Relaxed surfaces of TlCuS2 (I-42d)

Miller indices refer to the conventional cell with roughly a = 5.6 Å, c = 11.3 Å. A slab's termination, or an adsorbate's site, needn't be the most stable one. Unless it was free, the lattice is the bulk crystal's, which may come from another functional.

A (001) slab (6 Cu, 12 S and 6 Tl atoms), relaxed in r2SCAN with the first 8 atoms held:
24
Lattice="5.6261 0 0 0 5.6261 0 0 0 29.8852" pbc="T T F"
Cu 0 0 12.831
Tl 2.813 2.813 12.831
S 1.144 1.407 14.239
S 4.482 4.22 14.239
Tl 2.813 0 15.646
Cu 0 2.813 15.646
S 4.22 1.669 17.054
S 1.407 3.957 17.054
Tl 4.612 1.01 6.847
Cu 2.766 2.756 8.335
S 1.383 1.172 8.542
S 4.169 4.323 8.533
Cu 2.84 5.597 9.952
Tl 0.039 2.827 10.065
S 4.198 1.139 11.413
S 1.436 4.508 11.437
Cu 2.76 2.758 18.411
Tl 0.068 0.045 18.526
S 3.95 4.175 19.743
S 1.649 1.534 19.976
Cu 3.19 0.255 20.887
Tl 5.502 2.927 21.502
S 4.394 0.754 22.687
S 0.287 5.062 23.015

A (116) slab (14 Cu, 28 S and 14 Tl atoms), relaxed in r2SCAN with the first 24 atoms held:
56
Lattice="7.9565 0 0 0 13.1965 0 0 0 25.0888" pbc="T T F"
Tl 0 4.806 10.595
Cu 3.978 4.806 10.595
Tl 1.989 11.404 10.595
Cu 5.967 11.404 10.595
S 1.804 0.775 10.94
S 0.185 7.373 10.94
S 6.153 0.439 11.099
S 3.793 7.037 11.099
Cu 0 1.208 12.293
Tl 3.978 1.208 12.293
Cu 1.989 7.806 12.293
Tl 5.967 7.806 12.293
S 4.164 3.775 12.638
S 5.782 10.373 12.638
S 7.771 3.44 12.796
S 2.175 10.038 12.796
Tl 1.989 4.208 13.99
Cu 5.967 4.208 13.99
Tl 0 10.806 13.99
Cu 3.978 10.806 13.99
S 0.185 0.177 14.335
S 1.804 6.775 14.335
S 6.153 6.44 14.494
S 3.793 13.038 14.494
Tl 0.852 5.289 6.978
Tl 1.138 11.887 6.978
S 3.771 1.307 7.532
S 0.299 1.424 7.515
S 6.175 7.906 7.532
S 1.69 8.022 7.515
Cu 6.087 5.905 8.193
Cu 3.859 12.504 8.193
Tl 6.059 1.539 8.625
Tl 3.887 8.137 8.625
Cu 2.005 1.893 8.907
Cu 7.94 8.491 8.907
S 2.148 4.125 9.4
S 5.782 4.166 9.364
S 7.798 10.723 9.4
S 4.164 10.764 9.364
Cu 1.886 0.465 15.743
Tl 5.947 0.782 15.717
Cu 0.103 7.063 15.743
Tl 3.999 7.38 15.717
S 1.993 2.719 16.104
S 5.801 3.332 16.128
S 7.952 9.317 16.104
S 4.145 9.93 16.128
Cu 3.768 3.907 16.681
Cu 6.177 10.506 16.681
S 3.046 5.783 17.658
S 1 6.164 17.672
S 6.899 12.382 17.658
S 0.99 12.762 17.672
Tl 0.075 3.357 18.151
Tl 1.914 9.955 18.151

A (211) slab (10 Cu, 20 S and 10 Tl atoms), relaxed in r2SCAN with the first 14 atoms held:
40
Lattice="6.8945 0 0 0.008 10.5281 0 0 0 26.4852" pbc="T T F"
Cu 0.008 9.025 11.497
S 4.712 9.567 11.919
Tl 5.751 5.265 12.111
S 3.346 6.087 12.647
Tl 4.599 1.505 12.725
S 2.194 2.467 12.917
Cu 3.455 8.273 13.339
S 1.265 8.955 13.417
Cu 2.303 4.513 13.953
S 0.113 5.055 14.374
Tl 1.152 0.753 14.567
S 5.642 1.576 15.103
Tl 0.008 7.522 15.18
S 4.498 8.484 15.373
Tl 1.72 4.619 6.849
Tl 0.311 1.291 7.633
S 5.888 4.489 7.817
S 4.405 1.049 8.02
S 3.527 7.459 8.558
Cu 5.405 6.34 8.822
Cu 4.655 3.063 9.016
S 2.438 3.54 9.47
Tl 3.468 9.878 9.589
S 1.045 0.042 10.178
Tl 2.301 5.964 10.261
S 6.791 6.998 10.473
Cu 1.193 2.216 10.847
S 5.897 2.922 10.988
Cu 5.674 3.776 15.871
S 3.485 4.414 15.888
Cu 4.6 10.475 16.455
S 2.414 0.619 16.835
Tl 3.691 6.694 17.093
S 1.225 7.586 17.504
Cu 0.901 9.799 17.6
S 6.39 4.226 17.928
Tl 2.128 3.21 18.174
Cu 6.359 6.347 18.242
S 5.733 9.89 18.384
S 5.111 8.016 19.046

A (100) slab (8 Cu, 16 S and 8 Tl atoms), relaxed in r2SCAN:
32
Lattice="5.6261 0 0 0 11.262 0 0 0 25.6522" pbc="T T F"
Tl 3.296 1.419 7.026
S 1.318 6.983 8.249
S 5.465 10.926 8.193
Cu 5.563 5.38 8.302
S 4.089 3.871 8.513
S 1.089 1.125 8.971
Tl 5.614 8.698 9.782
Tl 2.796 5.645 9.907
Cu 5.498 2.842 9.979
Cu 2.355 0.268 10.578
S 4.076 1.47 11.238
S 1.052 4.257 11.327
S 4.18 7.15 11.542
S 1.626 9.73 11.577
Cu 5.612 5.795 12.687
Tl 5.436 11.162 12.792
Tl 2.623 2.916 12.86
Cu 2.799 8.283 12.965
S 4.439 4.347 14.075
S 1.367 6.928 14.11
S 3.865 9.82 14.325
S 1.263 1.345 14.415
Cu 5.168 2.548 15.075
Tl 5.609 8.433 15.745
Cu 2.685 11.235 15.673
Tl 2.801 5.38 15.871
S 3.902 1.69 16.681
S 1.276 10.206 17.14
Cu 2.75 8.698 17.35
S 4.131 7.094 17.403
S 2.652 3.152 17.459
Tl 0.483 1.397 18.626

A (113) slab (16 Cu, 32 S and 16 Tl atoms), relaxed in r2SCAN with the first 24 atoms held:
64
Lattice="7.9565 0 0 3.9783 16.4095 0 0 0 25.1073" pbc="T T F"
S 1.804 3.033 10.613
S 6.153 2.764 10.868
Tl 1.989 0.486 11.081
Cu 5.967 0.486 11.081
S 4.164 6.412 11.295
S 7.771 6.143 11.55
Tl 3.978 3.865 11.764
Cu 7.957 3.865 11.764
S 9.76 9.791 11.978
S 6.153 9.522 12.233
Tl 1.989 7.244 12.447
Cu 5.967 7.244 12.447
S 4.164 13.17 12.661
S 7.771 12.901 12.915
Tl 3.978 10.623 13.129
Cu 7.957 10.623 13.129
S 5.782 0.14 13.343
S 6.153 16.28 13.598
Cu 5.967 14.002 13.812
Tl 9.946 14.002 13.812
S 8.142 3.519 14.026
S 3.793 3.249 14.28
Cu 3.978 0.971 14.494
Tl 7.957 0.971 14.494
S 3.905 2.551 7.269
S 8.179 2.504 7.4
Tl 10.863 16.375 7.519
S 5.835 6.059 7.977
Tl 6.063 3.54 8.212
S 2.229 5.654 8.164
Cu 2.048 3.416 8.326
Cu 4.106 0.85 8.498
S 8.156 9.323 8.689
S 3.738 9.002 8.794
Cu 3.95 6.777 9.027
Tl 8.076 6.772 8.953
S 5.756 12.613 9.306
S 10.229 12.392 9.421
Tl 5.879 10.034 9.587
Cu 10.013 10.164 9.697
S 8.149 15.888 10.116
S 11.765 15.78 10.232
Tl 8.015 13.176 10.258
Cu 3.97 13.522 10.377
S 6.034 6.935 14.744
S 2.21 6.621 14.949
Cu 1.928 4.343 15.177
Tl 5.955 4.433 15.16
Cu 4.061 7.785 15.215
S 8.275 10.013 15.346
S 3.923 9.951 15.717
Cu 10.028 11.201 15.882
Tl 6.197 11.276 16.012
S 6.016 13.782 16.111
S 10.156 13.369 16.306
Cu 4.021 14.589 16.576
S 4.314 0.854 16.732
Tl 8.1 7.397 16.85
S 0.175 0.33 17.004
Cu 6.3 1.602 17.144
S 1.078 4.132 17.328
S 7.007 3.686 17.525
Tl 8.16 14.707 18.014
Tl 2.241 1.739 18.534

A (101) slab (12 Cu, 24 S and 12 Tl atoms), relaxed in r2SCAN:
48
Lattice="5.6261 0 0 0 12.5891 0 0 0 29.4991" pbc="T T F"
Tl 3.48 1.635 7.234
S 5.556 11.985 7.35
Tl 5.146 9.254 8.071
S 4.042 6.835 8.37
S 1.2 0.295 8.697
Cu 5.176 5.333 9.43
S 4.474 3.183 9.582
Cu 2.451 11.358 9.732
S 1.63 9.339 9.793
Cu 2.902 7.414 10.188
Cu 5.596 1.338 10.349
S 1.368 5.776 10.678
S 4.157 12.165 10.875
Tl 2.805 3.712 11.441
Tl 5.589 10.081 11.67
S 3.917 8.155 12.174
S 1.098 1.922 12.252
Tl 5.58 6.243 12.81
Tl 2.726 0.057 12.999
S 4.128 4.279 13.669
S 1.358 10.593 13.794
Cu 2.767 8.796 14.043
Cu 5.559 2.558 14.143
S 1.639 6.903 14.679
S 4.452 0.662 14.82
Cu 2.746 5.006 15.356
Cu 5.58 11.358 15.456
S 4.171 9.561 15.705
S 1.315 3.286 15.83
Tl 5.54 7.508 16.5
Tl 2.767 1.321 16.689
S 3.911 5.643 17.247
S 1.104 11.999 17.325
Tl 2.776 10.073 17.829
Tl 5.618 3.853 18.058
S 1.344 7.989 18.624
S 4.181 1.789 18.821
Cu 2.783 6.227 19.15
Cu 0.089 0.15 19.312
S 4.443 10.815 19.706
Cu 5.264 8.796 19.767
S 1.661 4.382 19.917
Cu 2.363 2.232 20.069
S 4.013 7.27 20.802
S 1.229 0.73 21.129
Tl 2.333 10.9 21.428
S 2.742 8.169 22.149
Tl 0.667 5.93 22.265

A (323) slab (16 Cu, 32 S and 16 Tl atoms), relaxed in r2SCAN with the first 24 atoms held:
64
Lattice="10.5281 0 0 -4.5202 11.7496 0 0 0 25.5668" pbc="T T F"
Cu -2.263 11.266 10.802
S -0.963 2.999 11.117
Cu 9.025 0.769 11.162
Tl 5.264 2.02 11.523
S 6.084 4.485 11.544
S 2.464 5.665 11.568
Tl 1.503 3.272 11.883
S -1.577 6.683 11.861
Cu 8.271 4.524 12.243
Cu 4.51 5.776 12.603
S 5.05 8.007 12.558
Tl 0.749 7.028 12.964
S 1.569 9.492 12.985
S -2.051 10.672 13.009
Tl -3.012 8.28 13.324
S 4.436 11.69 13.302
Cu 3.756 9.531 13.684
S 5.055 1.264 13.998
Cu -0.005 10.783 14.044
Tl 0.754 0.285 14.404
S 1.575 2.75 14.426
S 8.482 3.93 14.45
S 4.441 4.948 14.743
Tl 7.522 1.537 14.765
Tl -2.057 11.157 7.24
S 4.572 1.267 7.369
Tl 9.349 0.421 7.536
S 0.945 2.335 7.459
S 7.532 3.486 7.674
S 3.507 4.753 8.245
Cu 6.456 1.679 8.319
Cu 3.049 2.558 8.29
Tl -0.618 3.945 8.613
S 0.092 6.342 8.692
S 6.973 7.41 8.742
Tl 5.915 5.085 8.914
S 2.984 8.388 9.018
Cu 2.235 6.244 9.33
Cu -1.506 7.539 9.714
S -1.005 9.769 9.656
Tl 5.288 8.814 10.053
S 6.08 11.233 10.053
S 6.986 0.575 10.194
Tl 1.42 9.887 10.36
S 2.926 1.661 10.464
Cu 3.786 2.845 15.193
S 0.562 6.227 15.413
Cu -0.079 4.03 15.547
Tl 6.736 5.205 15.926
S -2.959 7.774 15.913
S 3.921 8.912 15.858
Cu -0.732 7.928 15.95
S 0.07 9.953 16.177
Cu 6.005 9.315 16.34
Tl 3.091 6.302 16.879
S -3.887 11.389 16.961
S 7.581 0.727 17.176
Tl 3.306 0.165 17.255
Cu 9.743 1.27 17.318
S 4.156 2.569 17.436
Cu 6.31 2.534 17.628
S -0.732 3.444 17.691
Tl 2.386 9.83 18.038
S 7.838 4.098 18.123

A (112) slab (8 Cu, 16 S and 8 Tl atoms), relaxed in r2SCAN with the first 16 atoms held:
32
Lattice="6.8945 0 0 0 7.9565 0 0 0 25.1113" pbc="T T F"
S 0.109 3.793 10.449
S 3.556 6.153 10.449
S 6.79 0.185 10.752
S 3.342 1.804 10.752
Cu 4.599 0 11.413
Cu 1.152 1.989 11.413
Tl 4.599 3.978 11.413
Tl 1.152 5.967 11.413
S 1.261 2.175 13.698
S 4.708 7.771 13.698
S 4.494 4.164 14.001
S 1.047 5.782 14.001
Tl 2.303 0 14.662
Tl 5.751 1.989 14.662
Cu 2.303 3.978 14.662
Cu 5.751 5.967 14.662
S 5.813 2.177 7.321
S 2.365 7.769 7.321
S 2.127 4.196 7.547
S 5.574 5.75 7.547
Tl 3.352 2.048 8.053
Tl 6.799 7.898 8.053
Cu 6.867 4.022 8.156
Cu 3.42 5.924 8.156
S 2.345 3.889 16.908
S 5.792 6.056 16.908
S 2.157 0.174 17.221
S 5.604 1.815 17.221
Cu 3.405 2.017 17.211
Cu 6.852 7.929 17.211
Tl 0.095 4.048 18.582
Tl 3.543 5.898 18.582

A (114) slab (10 Cu, 20 S and 10 Tl atoms), relaxed in r2SCAN with the first 16 atoms held:
40
Lattice="7.9565 0 0 3.9783 9.7475 0 0 0 24.9561" pbc="T T F"
S 1.804 2.591 10.647
Tl 1.989 0.003 10.754
Cu 5.967 0.003 10.754
S 6.153 2.288 10.862
S 4.164 5.841 11.796
Tl 3.978 3.253 11.904
Cu 7.957 3.253 11.904
S 7.771 5.538 12.011
S 9.76 9.091 12.945
Cu 5.967 6.503 13.053
Tl 9.946 6.503 13.053
S 6.153 8.789 13.16
S 8.142 2.594 14.095
Cu 3.978 0.006 14.202
Tl 7.957 0.006 14.202
S 3.793 2.291 14.309
Tl 10.887 9.651 7.128
S 3.869 2.533 7.183
S 8.181 2.448 7.395
Cu 4.061 0.698 8.194
Tl 6.023 3.316 8.296
Cu 2.06 3.26 8.415
S 5.81 5.878 8.411
S 2.3 5.514 8.512
Tl 8.068 6.223 9.454
Cu 3.98 6.516 9.606
S 8.153 8.918 9.656
S 3.804 8.774 9.767
S 6.004 5.897 15.268
Cu 1.918 3.24 15.363
Tl 5.967 3.348 15.356
S 10.145 5.525 15.424
Cu 4.021 6.661 15.847
S 8.31 9.265 16.382
S 4.155 8.736 16.579
Cu 6.302 0.222 16.897
Tl 8.128 6.468 17.298
S 9.034 2.711 17.456
S 7.02 2.228 17.571
Tl 2.269 0.159 18.285

A (111) slab (12 Cu, 24 S and 12 Tl atoms), relaxed in r2SCAN with the first 19 atoms held:
48
Lattice="7.9565 0 0 -3.9783 11.944 0 0 0 25.3593" pbc="T T F"
Cu 0 5.309 10.657
Tl 3.978 5.309 10.657
S 4.164 0.727 10.951
S -0.185 0.603 11.301
Tl 1.989 1.992 11.595
Cu 5.967 1.992 11.595
S -2.175 9.353 11.889
S 2.175 9.23 12.239
Tl 0 10.619 12.533
Cu 3.978 10.619 12.533
S 0.185 6.036 12.827
S 3.793 5.913 13.176
Tl -1.989 7.302 13.47
Cu 1.989 7.302 13.47
S 5.782 2.719 13.764
S 2.175 2.595 14.114
Tl 0 3.984 14.408
Cu 3.978 3.984 14.408
S 4.164 11.346 14.702
S 0.177 1.903 7.299
S 3.698 1.777 7.424
Tl 5.891 2.679 8.103
S 1.804 10.647 8.248
Cu 1.944 2.729 8.293
S -1.721 10.424 8.495
Cu -0.041 11.881 8.744
Tl -3.875 11.648 8.761
S 4.156 7.364 9.176
S -0.205 7.158 9.395
Tl 1.895 8.506 9.651
Cu -1.928 8.564 9.726
S 1.793 4.06 10.049
S 6.153 3.921 10.389
S -0.248 11.249 15.066
Tl 6.006 0.594 15.281
Cu 1.902 0.679 15.442
S 1.918 8.028 15.619
Cu 0.028 9.101 15.666
S -1.844 7.931 15.97
S 4.004 4.834 16.563
Cu 5.969 5.816 16.576
S -0.145 4.612 16.884
Tl 3.907 9.635 17.003
Cu -0.109 2.483 17.477
Tl 3.815 2.53 17.547
S 1.69 1.231 17.642
S 6.029 1.26 17.791
Tl 1.886 6.421 17.94

A (102) slab (12 Cu, 24 S and 12 Tl atoms), relaxed in r2SCAN:
48
Lattice="5.6261 0 0 0 15.92 0 0 0 24.7211" pbc="T T F"
Tl 0.539 15.88 6.703
S 4.296 2.171 7.179
S 4.563 6.012 7.426
S 3.985 14.069 7.366
S 4.147 9.72 7.455
Tl 5.16 11.955 7.752
Cu 5.262 3.975 7.906
Cu 5.323 7.965 7.996
Tl 2.909 1.815 9.205
Tl 2.833 5.976 9.268
S 1.452 8.198 9.335
Cu 2.865 10.013 9.312
S 1.662 11.975 9.342
Cu 2.836 14.021 9.306
S 1.239 3.956 9.442
S 1.386 15.749 9.525
S 4.263 14.093 11.132
S 4.497 1.99 11.323
Cu 0.029 15.914 11.329
Cu 0.017 3.986 11.368
S 3.967 9.981 11.372
Tl 0.087 11.922 11.412
S 4.197 5.767 11.538
Tl 5.597 7.938 11.487
Tl 2.784 2.02 13.235
S 1.384 4.191 13.183
Tl 2.9 13.957 13.309
S 1.154 15.898 13.349
Cu 2.831 5.972 13.354
S 1.684 7.969 13.398
Cu 2.842 9.965 13.392
S 1.45 11.786 13.589
S 4.199 10.129 15.196
S 4.052 6.002 15.279
S 4.265 1.761 15.386
Cu 0.023 11.858 15.416
S 4.475 13.903 15.38
Cu 0.052 15.865 15.409
Tl 0.02 3.982 15.453
Tl 0.096 8.144 15.516
Cu 2.51 1.994 16.725
Cu 2.449 5.984 16.815
Tl 2.347 13.923 16.969
S 1.334 0.239 17.266
S 1.75 3.947 17.295
S 1.172 11.81 17.355
S 1.483 7.788 17.542
Tl 3.352 9.998 18.018

A (215) slab (14 Cu, 28 S and 14 Tl atoms), relaxed in r2SCAN with the first 21 atoms held:
56
Lattice="10.5281 0 0 -3.0118 10.0881 0 0 0 26.0158" pbc="T T F"
Tl 0.754 8.851 10.844
S 5.338 4.505 10.898
Tl 3.012 5.6 11.264
S 7.315 1.317 11.552
Cu 5.269 2.349 11.683
S 6.701 8.489 12.05
Cu 4.515 9.187 12.103
S -1.289 5.175 12.235
Tl 6.773 5.936 12.523
S 0.828 1.59 12.576
Tl 9.03 2.685 12.942
S -0.206 8.49 13.23
Cu -2.252 9.522 13.362
S 2.191 5.573 13.728
Cu 0.005 6.271 13.781
S 4.729 2.26 13.913
Tl 2.263 3.021 14.201
S 3.835 8.763 14.254
Tl 1.508 9.858 14.62
S 5.812 5.575 14.908
Cu 3.766 6.607 15.04
Tl 1.47 3.765 7.191
S 4.418 3.997 7.364
S 6.897 0.301 7.649
Tl 4.956 1.782 8.172
S 5.872 7.166 8.163
S 8.175 4.289 8.667
Cu 6 4.971 8.721
Cu 4.248 8.51 8.708
S 0.275 0.916 8.906
Tl 8.441 1.841 9.16
S -0.649 7.439 9.262
Tl 7.545 8.481 9.502
S 1.248 4.283 9.98
Cu -0.817 5.272 9.978
S 3.67 1.315 10.403
Cu 1.5 2.073 10.426
S 3.212 8.093 10.622
S 8.202 2.655 15.401
Cu 5.981 3.37 15.545
S 7.676 9.362 15.578
Tl 8.283 0.091 15.972
S -0.617 6.032 15.981
Cu -0.591 3.837 16.121
Cu 1.644 0.584 16.536
Tl 7.542 6.797 16.513
S 1.288 2.784 16.653
S 0.622 9.875 17.041
S 3.014 6.686 17.215
Tl 3.399 4.205 17.517
S 5.543 3.003 17.742
Cu 5.462 0.819 17.756
Cu 4.732 7.687 18.172
S 4.265 9.84 18.28
Tl 0.368 7.295 18.459
S 6.538 6.689 18.76
